Relaxed surfaces of PdBi2 (I4/mmm)

Miller indices refer to the conventional cell with roughly a = 3.4 Å, c = 13.2 Å. A slab's termination, or an adsorbate's site, needn't be the most stable one. Unless it was free, the lattice is the bulk crystal's, which may come from another functional.

A (001) slab (4 Bi and 2 Pd atoms), relaxed in RPBE:
6
Lattice="3.3823 0 0 0 3.3823 0 0 0 24.7077" pbc="T T F"
Bi 0 0 7.136
Pd 1.691 1.691 8.953
Bi 0 0 10.8
Bi 1.691 1.691 13.908
Pd 0 0 15.755
Bi 1.691 1.691 17.572

A (001) slab with CO2H added as an adsorbate (16 Bi, 1 C, 1 H, 2 O and 8 Pd atoms), relaxed in RPBE with the first 16 atoms held:
28
Lattice="6.7645 0 0 0 6.7645 0 0 0 24.7077" pbc="T T F"
Bi 0 0 5.886
Bi 3.382 0 5.886
Bi 0 3.382 5.886
Bi 3.382 3.382 5.886
Pd 1.691 1.691 7.703
Pd 5.073 1.691 7.703
Pd 1.691 5.073 7.703
Pd 5.073 5.073 7.703
Bi 0 0 9.55
Bi 3.382 0 9.55
Bi 0 3.382 9.55
Bi 3.382 3.382 9.55
Bi 1.691 1.691 12.658
Bi 5.073 1.691 12.658
Bi 1.691 5.073 12.658
Bi 5.073 5.073 12.658
Pd 3.476 3.422 14.399
Pd 6.675 3.413 14.407
Pd 3.338 6.719 14.544
Pd 0.037 6.727 14.556
Bi 1.699 4.763 16.248
Bi 5.043 1.702 16.263
Bi 5.071 5.045 16.294
Bi 1.645 1.364 16.575
C 1.36 0.263 18.807
O 2.583 0.168 19.432
O 0.318 6.734 19.359
H 2.418 6.605 20.347

A (001) slab with CO2H added as an adsorbate (16 Bi, 1 C, 1 H, 2 O and 8 Pd atoms), relaxed in RPBE with the first 16 atoms held:
28
Lattice="6.7645 0 0 0 6.7645 0 0 0 24.7077" pbc="T T F"
Bi 0 0 5.886
Bi 3.382 0 5.886
Bi 0 3.382 5.886
Bi 3.382 3.382 5.886
Pd 1.691 1.691 7.703
Pd 5.073 1.691 7.703
Pd 1.691 5.073 7.703
Pd 5.073 5.073 7.703
Bi 0 0 9.55
Bi 3.382 0 9.55
Bi 0 3.382 9.55
Bi 3.382 3.382 9.55
Bi 1.691 1.691 12.658
Bi 5.073 1.691 12.658
Bi 1.691 5.073 12.658
Bi 5.073 5.073 12.658
Pd 6.683 3.382 14.448
Pd 3.467 3.382 14.45
Pd 0.037 0 14.557
Pd 3.343 0 14.558
Bi 1.687 1.674 16.336
Bi 5.071 1.706 16.305
Bi 1.687 5.09 16.336
Bi 5.071 5.059 16.305
C 1.482 0 18.607
O 0.446 0 19.244
O 2.722 0 19.215
H 2.565 0 20.189

A (001) slab (16 Bi and 8 Pd atoms), relaxed in RPBE with the first 16 atoms held:
24
Lattice="6.7645 0 0 0 6.7645 0 0 0 24.7077" pbc="T T F"
Bi 0 0 5.886
Bi 3.382 0 5.886
Bi 0 3.382 5.886
Bi 3.382 3.382 5.886
Pd 1.691 1.691 7.703
Pd 5.073 1.691 7.703
Pd 1.691 5.073 7.703
Pd 5.073 5.073 7.703
Bi 0 0 9.55
Bi 3.382 0 9.55
Bi 0 3.382 9.55
Bi 3.382 3.382 9.55
Bi 1.691 1.691 12.658
Bi 5.073 1.691 12.658
Bi 1.691 5.073 12.658
Bi 5.073 5.073 12.658
Pd 3.384 3.38 14.499
Pd 6.762 3.38 14.499
Pd 0.001 6.761 14.499
Pd 3.38 6.761 14.499
Bi 1.69 1.685 16.319
Bi 5.072 1.687 16.319
Bi 1.691 5.066 16.32
Bi 5.073 5.071 16.32

A (001) slab with CO2H added as an adsorbate (16 Bi, 1 C, 1 H, 2 O and 8 Pd atoms), relaxed in RPBE with the first 16 atoms held:
28
Lattice="6.7645 0 0 0 6.7645 0 0 0 24.7077" pbc="T T F"
Bi 0 0 5.886
Bi 3.382 0 5.886
Bi 0 3.382 5.886
Bi 3.382 3.382 5.886
Pd 1.691 1.691 7.703
Pd 5.073 1.691 7.703
Pd 1.691 5.073 7.703
Pd 5.073 5.073 7.703
Bi 0 0 9.55
Bi 3.382 0 9.55
Bi 0 3.382 9.55
Bi 3.382 3.382 9.55
Bi 1.691 1.691 12.658
Bi 5.073 1.691 12.658
Bi 1.691 5.073 12.658
Bi 5.073 5.073 12.658
Pd 0.056 3.368 14.442
Pd 0 0.019 14.506
Pd 3.385 0.015 14.512
Pd 3.327 3.374 14.451
Bi 1.693 1.701 16.289
Bi 5.075 1.867 16.256
Bi 1.679 5.063 16.274
Bi 5.064 5.237 16.442
O 6.17 6.097 18.712
O 3.922 5.88 18.75
C 5.043 6.118 19.299
H 5.037 6.368 20.384

A (001) slab with CO2H added as an adsorbate (16 Bi, 1 C, 1 H, 2 O and 8 Pd atoms), relaxed in RPBE with the first 16 atoms held:
28
Lattice="6.7645 0 0 0 6.7645 0 0 0 24.7077" pbc="T T F"
Bi 0 0 5.886
Bi 3.382 0 5.886
Bi 0 3.382 5.886
Bi 3.382 3.382 5.886
Pd 1.691 1.691 7.703
Pd 5.073 1.691 7.703
Pd 1.691 5.073 7.703
Pd 5.073 5.073 7.703
Bi 0 0 9.55
Bi 3.382 0 9.55
Bi 0 3.382 9.55
Bi 3.382 3.382 9.55
Bi 1.691 1.691 12.658
Bi 5.073 1.691 12.658
Bi 1.691 5.073 12.658
Bi 5.073 5.073 12.658
Pd 3.397 3.35 14.417
Pd 0.002 0.017 14.531
Pd 3.382 0.039 14.488
Pd 6.751 3.392 14.463
Bi 1.702 1.808 16.272
Bi 5.065 1.768 16.28
Bi 5.101 5.125 16.338
Bi 1.711 5.169 16.36
O 1.371 6.162 18.721
O 5.865 5.877 18.798
C 0.232 6.142 19.295
H 0.245 6.402 20.382

A (001) slab with CO2H added as an adsorbate (16 Bi, 1 C, 1 H, 2 O and 8 Pd atoms), relaxed in RPBE with the first 16 atoms held:
28
Lattice="6.7645 0 0 0 6.7645 0 0 0 24.7077" pbc="T T F"
Bi 0 0 5.886
Bi 3.382 0 5.886
Bi 0 3.382 5.886
Bi 3.382 3.382 5.886
Pd 1.691 1.691 7.703
Pd 5.073 1.691 7.703
Pd 1.691 5.073 7.703
Pd 5.073 5.073 7.703
Bi 0 0 9.55
Bi 3.382 0 9.55
Bi 0 3.382 9.55
Bi 3.382 3.382 9.55
Bi 1.691 1.691 12.658
Bi 5.073 1.691 12.658
Bi 1.691 5.073 12.658
Bi 5.073 5.073 12.658
Pd 3.42 3.346 14.418
Pd 3.369 0.035 14.486
Pd 6.727 3.391 14.481
Pd 0.004 6.762 14.528
Bi 5.066 1.699 16.278
Bi 1.692 1.798 16.271
Bi 4.982 5.071 16.272
Bi 1.629 5.151 16.414
O 0.25 4.898 18.745
O 1.876 6.47 18.725
C 0.971 5.784 19.299
H 0.806 5.976 20.384
